Relaxed structures from a DFT study of CNH adsorbed on Si-terminated MnP-type RhSi(011) (axes b < a < c)

They can include metastable forms and reference structures, such as a clean host or a free molecule. Learned potentials proposed many of the starting structures, and made any amorphous part.

A slab (CHNRh48Si48), relaxed in rev-vdW-DF2 with the first 48 atoms held:
99
Lattice="13.2151 0 0 -5.5688 11.9845 0 0 0 22.5" pbc="T T F"
Si 12.645 1.027 6
Si 5.431 1.414 6
Si 7.949 4.023 6
Si 0.735 4.41 6
Si 3.253 7.019 6
Si 9.255 7.406 6
Si -1.443 10.016 6
Si 4.559 10.403 6
Rh 10.353 0.718 6.726
Rh 1.421 2.201 6.726
Rh 5.657 3.714 6.726
Rh 9.94 5.197 6.726
Rh 0.961 6.71 6.726
Rh 5.244 8.194 6.726
Rh -3.735 9.707 6.726
Rh 0.548 11.19 6.726
Rh 3.475 0.243 6.992
Rh 7.711 1.756 6.992
Rh -1.221 3.239 6.992
Rh 3.015 4.752 6.992
Rh 7.298 6.235 6.992
Rh -1.681 7.748 6.992
Rh 2.602 9.231 6.992
Rh 6.838 10.744 6.992
Si 3.701 2.543 7.718
Si 9.702 2.93 7.718
Si -0.995 5.539 7.718
Si 5.006 5.926 7.718
Si 7.524 8.535 7.718
Si 0.31 8.922 7.718
Si 2.828 11.531 7.718
Si -4.386 11.918 7.718
Si 0.161 2.173 8.795
Si 6.162 2.559 8.795
Si 8.68 5.169 8.795
Si 1.466 5.556 8.795
Si 3.984 8.165 8.795
Si -3.23 8.552 8.795
Si -0.712 11.161 8.795
Si 5.289 11.548 8.795
Rh 6.848 0.35 9.521
Rh 11.084 1.863 9.521
Rh 2.152 3.346 9.521
Rh 6.388 4.859 9.521
Rh -2.544 6.343 9.521
Rh 1.692 7.856 9.521
Rh 5.975 9.339 9.521
Rh -3.004 10.852 9.521
Rh 4.221 1.399 9.747
Rh 8.445 2.918 9.74
Rh -0.467 4.399 9.742
Rh 3.743 5.921 9.734
Rh 8.048 7.392 9.735
Rh -0.942 8.908 9.735
Rh 3.342 10.388 9.743
Rh 7.565 11.904 9.733
Si 9.133 0.709 10.5
Si 1.916 1.086 10.476
Si 4.421 3.719 10.472
Si 10.459 4.076 10.487
Si -0.263 6.703 10.496
Si 5.751 7.082 10.487
Si 8.219 9.712 10.493
Si 1.032 10.079 10.528
Si 5.689 0.494 11.617
Si -2.435 9.74 11.558
Si 11.748 0.793 11.681
Si 0.941 3.448 11.682
Si 7.028 3.808 11.669
Si 9.446 6.45 11.657
Si 2.301 6.813 11.677
Si 4.746 9.478 11.674
Rh 3.427 0.084 12.25
Rh 7.729 1.6 12.3
Rh -1.346 3.165 12.274
Rh 3.012 4.584 12.274
Rh 7.136 6.172 12.276
Rh -1.675 7.592 12.273
Rh 2.399 9.214 12.278
Rh 6.851 10.567 12.333
Rh 0.786 1.107 12.527
Rh 5.017 2.639 12.47
Rh 9.258 4.168 12.51
Rh 0.325 5.653 12.52
Rh 4.525 7.181 12.501
Rh 8.832 8.618 12.458
Rh 4.152 11.645 12.526
Rh -0.206 10.225 12.849
Si 5.239 4.955 13.026
Si 9.973 1.96 13.055
Si 2.73 2.328 13.053
Si -1.973 5.349 13.058
Si 0.523 7.972 13.094
Si 6.529 8.344 13.062
Si 1.865 11.374 13.126
Si -4.123 10.889 13.273
C -1.794 10.917 13.865
N -2.824 10.624 14.625
H -2.757 9.878 15.328

A slab (CHNRh48Si48), relaxed in rev-vdW-DF2 with the first 48 atoms held:
99
Lattice="13.2151 0 0 -5.5688 11.9845 0 0 0 22.5" pbc="T T F"
Si 12.645 1.027 6
Si 5.431 1.414 6
Si 7.949 4.023 6
Si 0.735 4.41 6
Si 3.253 7.019 6
Si 9.255 7.406 6
Si -1.443 10.016 6
Si 4.559 10.403 6
Rh 10.353 0.718 6.726
Rh 1.421 2.201 6.726
Rh 5.657 3.714 6.726
Rh 9.94 5.197 6.726
Rh 0.961 6.71 6.726
Rh 5.244 8.194 6.726
Rh -3.735 9.707 6.726
Rh 0.548 11.19 6.726
Rh 3.475 0.243 6.992
Rh 7.711 1.756 6.992
Rh -1.221 3.239 6.992
Rh 3.015 4.752 6.992
Rh 7.298 6.235 6.992
Rh -1.681 7.748 6.992
Rh 2.602 9.231 6.992
Rh 6.838 10.744 6.992
Si 3.701 2.543 7.718
Si 9.702 2.93 7.718
Si -0.995 5.539 7.718
Si 5.006 5.926 7.718
Si 7.524 8.535 7.718
Si 0.31 8.922 7.718
Si 2.828 11.531 7.718
Si -4.386 11.918 7.718
Si 0.161 2.173 8.795
Si 6.162 2.559 8.795
Si 8.68 5.169 8.795
Si 1.466 5.556 8.795
Si 3.984 8.165 8.795
Si -3.23 8.552 8.795
Si -0.712 11.161 8.795
Si 5.289 11.548 8.795
Rh 6.848 0.35 9.521
Rh 11.084 1.863 9.521
Rh 2.152 3.346 9.521
Rh 6.388 4.859 9.521
Rh -2.544 6.343 9.521
Rh 1.692 7.856 9.521
Rh 5.975 9.339 9.521
Rh -3.004 10.852 9.521
Rh 4.227 1.396 9.731
Rh 8.442 2.918 9.746
Rh -0.47 4.399 9.743
Rh 3.744 5.917 9.733
Rh 8.044 7.386 9.732
Rh -0.951 8.914 9.735
Rh 3.356 10.387 9.729
Rh 7.568 11.908 9.73
Si 1.068 10.082 10.429
Si 9.108 0.717 10.481
Si 1.934 1.079 10.481
Si 4.431 3.704 10.482
Si 10.451 4.082 10.488
Si -0.263 6.703 10.487
Si 5.749 7.073 10.482
Si 8.246 9.697 10.476
Si 4.728 9.443 11.645
Si 5.655 0.451 11.68
Si 11.713 0.805 11.665
Si 0.925 3.45 11.661
Si 7.015 3.797 11.671
Si 9.436 6.453 11.662
Si 2.285 6.795 11.681
Si -2.397 9.771 11.655
Rh -1.669 7.559 12.247
Rh 2.384 9.165 12.235
Rh 3.333 0.157 12.259
Rh 7.707 1.594 12.311
Rh -1.374 3.167 12.275
Rh 3.015 4.578 12.263
Rh 7.133 6.169 12.271
Rh 6.829 10.573 12.257
Rh -0.147 10.138 12.419
Rh 0.727 1.163 12.504
Rh 5.026 2.64 12.502
Rh 9.241 4.169 12.507
Rh 0.323 5.622 12.514
Rh 4.524 7.167 12.502
Rh 8.836 8.635 12.498
Rh 4.128 11.611 12.462
Si 2.726 2.339 13.034
Si 5.237 4.951 13.041
Si 6.524 8.345 13.037
Si -4.151 10.938 13.037
Si 9.95 1.944 13.053
Si -1.99 5.346 13.069
Si 0.5 7.858 13.239
Si 1.871 11.438 13.283
C 1.408 9.814 13.958
N 0.911 8.81 14.739
H 0.421 9.01 15.617

A slab (CHNRh48Si48), relaxed in rev-vdW-DF2 with the first 48 atoms held:
99
Lattice="13.2151 0 0 -5.5688 11.9845 0 0 0 22.5" pbc="T T F"
Si 12.645 1.027 6
Si 5.431 1.414 6
Si 7.949 4.023 6
Si 0.735 4.41 6
Si 3.253 7.019 6
Si 9.255 7.406 6
Si -1.443 10.016 6
Si 4.559 10.403 6
Rh 10.353 0.718 6.726
Rh 1.421 2.201 6.726
Rh 5.657 3.714 6.726
Rh 9.94 5.197 6.726
Rh 0.961 6.71 6.726
Rh 5.244 8.194 6.726
Rh -3.735 9.707 6.726
Rh 0.548 11.19 6.726
Rh 3.475 0.243 6.992
Rh 7.711 1.756 6.992
Rh -1.221 3.239 6.992
Rh 3.015 4.752 6.992
Rh 7.298 6.235 6.992
Rh -1.681 7.748 6.992
Rh 2.602 9.231 6.992
Rh 6.838 10.744 6.992
Si 3.701 2.543 7.718
Si 9.702 2.93 7.718
Si -0.995 5.539 7.718
Si 5.006 5.926 7.718
Si 7.524 8.535 7.718
Si 0.31 8.922 7.718
Si 2.828 11.531 7.718
Si -4.386 11.918 7.718
Si 0.161 2.173 8.795
Si 6.162 2.559 8.795
Si 8.68 5.169 8.795
Si 1.466 5.556 8.795
Si 3.984 8.165 8.795
Si -3.23 8.552 8.795
Si -0.712 11.161 8.795
Si 5.289 11.548 8.795
Rh 6.848 0.35 9.521
Rh 11.084 1.863 9.521
Rh 2.152 3.346 9.521
Rh 6.388 4.859 9.521
Rh -2.544 6.343 9.521
Rh 1.692 7.856 9.521
Rh 5.975 9.339 9.521
Rh -3.004 10.852 9.521
Rh 4.226 1.401 9.742
Rh -0.474 4.397 9.739
Rh 3.747 5.912 9.728
Rh -0.948 8.912 9.74
Rh 3.352 10.387 9.738
Rh 7.565 11.909 9.734
Rh 8.457 2.93 9.758
Rh 8.03 7.378 9.781
Si 9.12 0.709 10.494
Si 1.927 1.085 10.484
Si 4.418 3.708 10.471
Si 10.451 4.095 10.469
Si -0.261 6.708 10.493
Si 5.732 7.084 10.476
Si 8.248 9.71 10.483
Si 1.064 10.071 10.488
Si 7 3.766 11.607
Si 9.485 6.503 11.624
Si 5.628 0.463 11.665
Si 11.695 0.809 11.664
Si 0.897 3.468 11.661
Si 2.341 6.805 11.663
Si 4.763 9.46 11.665
Si -2.368 9.802 11.667
Rh 3.318 0.186 12.276
Rh 7.712 1.591 12.297
Rh -1.43 3.198 12.257
Rh 2.999 4.583 12.254
Rh -1.665 7.595 12.298
Rh 2.472 9.161 12.28
Rh 6.842 10.588 12.285
Rh 0.702 1.184 12.501
Rh 5.009 2.642 12.492
Rh 0.33 5.65 12.509
Rh 7.231 6.077 12.461
Rh 4.597 7.144 12.526
Rh 8.842 8.646 12.494
Rh -0.14 10.159 12.509
Rh 4.146 11.635 12.513
Rh 9.208 4.202 12.672
Si 2.696 2.357 13.04
Si 5.195 4.923 13.037
Si -4.142 10.956 13.038
Si 9.929 1.948 13.077
Si -1.956 5.375 13.057
Si 0.573 7.952 13.051
Si 6.549 8.364 13.06
Si 1.845 11.335 13.059
C 8.074 5.259 14.086
N 8.017 5.259 15.306
H 8.628 4.746 15.943

A slab (CHNRh48Si48), relaxed in rev-vdW-DF2 with the first 48 atoms held:
99
Lattice="13.2151 0 0 -5.5688 11.9845 0 0 0 22.5" pbc="T T F"
Si 12.645 1.027 6
Si 5.431 1.414 6
Si 7.949 4.023 6
Si 0.735 4.41 6
Si 3.253 7.019 6
Si 9.255 7.406 6
Si -1.443 10.016 6
Si 4.559 10.403 6
Rh 10.353 0.718 6.726
Rh 1.421 2.201 6.726
Rh 5.657 3.714 6.726
Rh 9.94 5.197 6.726
Rh 0.961 6.71 6.726
Rh 5.244 8.194 6.726
Rh -3.735 9.707 6.726
Rh 0.548 11.19 6.726
Rh 3.475 0.243 6.992
Rh 7.711 1.756 6.992
Rh -1.221 3.239 6.992
Rh 3.015 4.752 6.992
Rh 7.298 6.235 6.992
Rh -1.681 7.748 6.992
Rh 2.602 9.231 6.992
Rh 6.838 10.744 6.992
Si 3.701 2.543 7.718
Si 9.702 2.93 7.718
Si -0.995 5.539 7.718
Si 5.006 5.926 7.718
Si 7.524 8.535 7.718
Si 0.31 8.922 7.718
Si 2.828 11.531 7.718
Si -4.386 11.918 7.718
Si 0.161 2.173 8.795
Si 6.162 2.559 8.795
Si 8.68 5.169 8.795
Si 1.466 5.556 8.795
Si 3.984 8.165 8.795
Si -3.23 8.552 8.795
Si -0.712 11.161 8.795
Si 5.289 11.548 8.795
Rh 6.848 0.35 9.521
Rh 11.084 1.863 9.521
Rh 2.152 3.346 9.521
Rh 6.388 4.859 9.521
Rh -2.544 6.343 9.521
Rh 1.692 7.856 9.521
Rh 5.975 9.339 9.521
Rh -3.004 10.852 9.521
Rh 8.438 2.921 9.725
Rh -0.474 4.392 9.732
Rh 3.746 5.922 9.718
Rh 8.043 7.386 9.734
Rh -0.951 8.912 9.731
Rh 3.351 10.383 9.732
Rh 7.57 11.909 9.733
Rh 4.232 1.413 9.756
Si 9.126 0.709 10.475
Si 1.93 1.088 10.486
Si 4.44 3.725 10.493
Si 10.443 4.08 10.48
Si -0.27 6.701 10.48
Si 5.752 7.071 10.494
Si 8.248 9.696 10.482
Si 1.058 10.065 10.479
Si 5.61 0.426 11.65
Si 11.704 0.792 11.665
Si 0.918 3.453 11.663
Si 6.971 3.817 11.663
Si 9.431 6.458 11.664
Si 2.315 6.772 11.658
Si 4.747 9.44 11.669
Si -2.383 9.778 11.666
Rh 7.7 1.575 12.242
Rh 3.025 4.554 12.221
Rh 3.304 0.164 12.265
Rh -1.389 3.164 12.258
Rh 7.136 6.162 12.269
Rh -1.682 7.567 12.263
Rh 2.442 9.149 12.255
Rh 6.833 10.564 12.265
Rh 0.71 1.17 12.502
Rh 5.023 2.568 12.523
Rh 9.221 4.164 12.495
Rh 0.318 5.627 12.492
Rh 4.529 7.153 12.502
Rh 8.835 8.633 12.499
Rh -0.156 10.143 12.503
Rh 4.141 11.625 12.493
Si 9.924 1.952 13.028
Si -1.992 5.336 13.041
Si 0.549 7.93 13.042
Si -4.157 10.936 13.042
Si 1.845 11.323 13.034
Si 2.697 2.353 13.081
Si 6.531 8.325 13.066
Si 5.226 4.98 13.218
C 5.49 3.564 14.382
N 5.72 3.05 15.477
H 5.765 2.029 15.585

A slab (CHNRh48Si48), relaxed in rev-vdW-DF2 with the first 48 atoms held:
99
Lattice="13.2151 0 0 -5.5688 11.9845 0 0 0 22.5" pbc="T T F"
Si 12.645 1.027 6
Si 5.431 1.414 6
Si 7.949 4.023 6
Si 0.735 4.41 6
Si 3.253 7.019 6
Si 9.255 7.406 6
Si -1.443 10.016 6
Si 4.559 10.403 6
Rh 10.353 0.718 6.726
Rh 1.421 2.201 6.726
Rh 5.657 3.714 6.726
Rh 9.94 5.197 6.726
Rh 0.961 6.71 6.726
Rh 5.244 8.194 6.726
Rh -3.735 9.707 6.726
Rh 0.548 11.19 6.726
Rh 3.475 0.243 6.992
Rh 7.711 1.756 6.992
Rh -1.221 3.239 6.992
Rh 3.015 4.752 6.992
Rh 7.298 6.235 6.992
Rh -1.681 7.748 6.992
Rh 2.602 9.231 6.992
Rh 6.838 10.744 6.992
Si 3.701 2.543 7.718
Si 9.702 2.93 7.718
Si -0.995 5.539 7.718
Si 5.006 5.926 7.718
Si 7.524 8.535 7.718
Si 0.31 8.922 7.718
Si 2.828 11.531 7.718
Si -4.386 11.918 7.718
Si 0.161 2.173 8.795
Si 6.162 2.559 8.795
Si 8.68 5.169 8.795
Si 1.466 5.556 8.795
Si 3.984 8.165 8.795
Si -3.23 8.552 8.795
Si -0.712 11.161 8.795
Si 5.289 11.548 8.795
Rh 6.848 0.35 9.521
Rh 11.084 1.863 9.521
Rh 2.152 3.346 9.521
Rh 6.388 4.859 9.521
Rh -2.544 6.343 9.521
Rh 1.692 7.856 9.521
Rh 5.975 9.339 9.521
Rh -3.004 10.852 9.521
Rh 4.221 1.395 9.731
Rh 8.443 2.918 9.735
Rh -0.473 4.395 9.736
Rh 3.746 5.913 9.731
Rh 8.048 7.389 9.734
Rh -0.945 8.916 9.748
Rh 3.344 10.385 9.728
Rh 7.571 11.909 9.73
Si 9.127 0.706 10.479
Si 1.932 1.085 10.487
Si 4.43 3.705 10.481
Si 10.45 4.081 10.486
Si -0.269 6.7 10.498
Si 5.751 7.074 10.481
Si 8.252 9.696 10.471
Si 1.036 10.086 10.514
Si 5.625 0.453 11.648
Si -2.363 9.778 11.641
Si 11.714 0.804 11.66
Si 0.928 3.47 11.664
Si 7.02 3.794 11.663
Si 9.456 6.457 11.66
Si 2.314 6.786 11.655
Si 4.732 9.449 11.653
Rh 6.837 10.568 12.25
Rh 3.327 0.165 12.28
Rh 7.713 1.574 12.273
Rh -1.371 3.173 12.275
Rh 3.024 4.581 12.271
Rh 7.147 6.169 12.265
Rh -1.674 7.574 12.289
Rh 2.418 9.17 12.251
Rh 0.724 1.172 12.51
Rh 5.025 2.637 12.492
Rh 9.243 4.168 12.508
Rh 0.325 5.641 12.523
Rh 4.537 7.162 12.501
Rh 8.85 8.635 12.491
Rh 4.154 11.629 12.499
Rh -0.2 10.165 12.779
Si 9.945 1.955 13.037
Si 2.722 2.352 13.041
Si 5.252 4.949 13.037
Si 6.537 8.342 13.032
Si -4.162 10.939 13.013
Si 1.875 11.337 13.049
Si -1.979 5.345 13.071
Si 0.572 7.927 13.081
C -0.944 10.398 14.545
N -1.307 10.503 15.671
H -1.897 10.975 16.338
